Relaxed crystal structures

ScNiGe2 (Immm), relaxed in r2SCAN:
{"group": "Immm", "cell": {"a": 4.001, "b": 8.276, "c": 15.557}, "sites": [["Sc", "4g", 0, 0.2342, 0], ["Sc", "4i", 0, 0, 0.2018], ["Ni", "8l", 0, 0.2508, 0.3534], ["Ge", "4i", 0, 0, 0.4215], ["Ge", "4j", 0.5, 0, 0.0772], ["Ge", "8l", 0, 0.3413, 0.2]]}

ScZrGe2 (Amm2), relaxed in r2SCAN:
{"group": "Amm2", "cell": {"a": 3.841, "b": 3.893, "c": 10.113}, "sites": [["Sc", "2a", 0, 0, 0.138], ["Zr", "2b", 0.5, 0, 0.8636], ["Ge", "2a", 0, 0, 0.4077], ["Ge", "2b", 0.5, 0, 0.5904]]}

ScZrGe2 (Amm2), relaxed in PBE:
{"group": "Amm2", "cell": {"a": 3.859, "b": 3.902, "c": 10.151}, "sites": [["Sc", "2a", 0, 0, 0.138], ["Zr", "2b", 0.5, 0, 0.8638], ["Ge", "2a", 0, 0, 0.4075], ["Ge", "2b", 0.5, 0, 0.5907]]}

ScTiGe2 (Amm2), relaxed in r2SCAN:
{"group": "Amm2", "cell": {"a": 3.747, "b": 3.795, "c": 9.816}, "sites": [["Sc", "2a", 0, 0, 0.138], ["Ti", "2b", 0.5, 0, 0.867], ["Ge", "2a", 0, 0, 0.4079], ["Ge", "2b", 0.5, 0, 0.5933]]}

ScZrGe2 (Pmc21), relaxed in r2SCAN:
{"group": "Pmc2_1", "cell": {"a": 3.863, "b": 5.417, "c": 7.23}, "sites": [["Sc", "2a", 0, 0.8791, 0.179], ["Zr", "2b", 0.5, 0.6215, 0.8197], ["Ge", "2a", 0, 0.4088, 0.0473], ["Ge", "2b", 0.5, 0.0989, 0.9547]]}

ScHfGe2 (Amm2), relaxed in r2SCAN:
{"group": "Amm2", "cell": {"a": 3.825, "b": 3.858, "c": 10.044}, "sites": [["Sc", "2a", 0, 0, 0.138], ["Hf", "2b", 0.5, 0, 0.8649], ["Ge", "2a", 0, 0, 0.4072], ["Ge", "2b", 0.5, 0, 0.5928]]}

ScZrGe2 (Pmmn), relaxed in r2SCAN:
{"group": "Pmmn", "origin": 2, "cell": {"a": 3.898, "b": 3.84, "c": 10.111}, "sites": [["Sc", "2a", 0.25, 0.25, 0.886], ["Ge", "2a", 0.25, 0.25, 0.1582], ["Zr", "2b", 0.25, 0.75, 0.6124], ["Ge", "2b", 0.25, 0.75, 0.3406]]}

ScCoGe2 (Immm), relaxed in r2SCAN:
{"group": "Immm", "cell": {"a": 4.009, "b": 8.405, "c": 15.094}, "sites": [["Sc", "4g", 0, 0.2301, 0], ["Sc", "4i", 0, 0, 0.2078], ["Co", "8l", 0, 0.2503, 0.3546], ["Ge", "4i", 0, 0, 0.4171], ["Ge", "4j", 0.5, 0, 0.0804], ["Ge", "8l", 0, 0.339, 0.1983]]}

ScCoGe2 (Immm), relaxed in PBE:
{"group": "Immm", "cell": {"a": 4.033, "b": 8.486, "c": 15.241}, "sites": [["Sc", "4g", 0, 0.2289, 0], ["Sc", "4i", 0, 0, 0.2071], ["Co", "8l", 0, 0.2508, 0.3549], ["Ge", "4i", 0, 0, 0.4168], ["Ge", "4j", 0.5, 0, 0.0806], ["Ge", "8l", 0, 0.3393, 0.1989]]}
